Relaxed surfaces of SeCu2 (P21/c)

Miller indices refer to the conventional cell with roughly a = 6.9 Å, b = 4.3 Å, c = 6.8 Å, beta = 93.4°. A slab's termination, or an adsorbate's site, needn't be the most stable one. Unless it was free, the lattice is the bulk crystal's, which may come from another functional.

A (100) slab (16 Cu and 8 Se atoms), relaxed in r2SCAN+rVV10:
24
Lattice="4.2665 0 0 0 6.7738 0 0 0 24.7968" pbc="T T F"
Se 4.01 2.065 7.056
Se 2.39 5.452 7.056
Cu 1.805 3.155 7.69
Cu 0.329 6.542 7.69
Cu 2.489 0.833 8.597
Cu 3.911 4.219 8.597
Cu 0.352 1.855 9.434
Cu 1.781 5.241 9.434
Cu 2.462 2.916 10.352
Cu 3.937 6.303 10.352
Se 1.869 0.614 10.967
Se 0.264 4.001 10.967
Se 4.002 1.725 13.83
Se 2.397 5.111 13.83
Cu 1.804 2.809 14.445
Cu 0.329 6.196 14.445
Cu 2.485 0.484 15.363
Cu 3.915 3.871 15.363
Cu 0.356 1.506 16.2
Cu 1.777 4.893 16.2
Cu 2.462 2.57 17.107
Cu 3.938 5.957 17.107
Se 1.876 0.273 17.74
Se 0.257 3.66 17.74
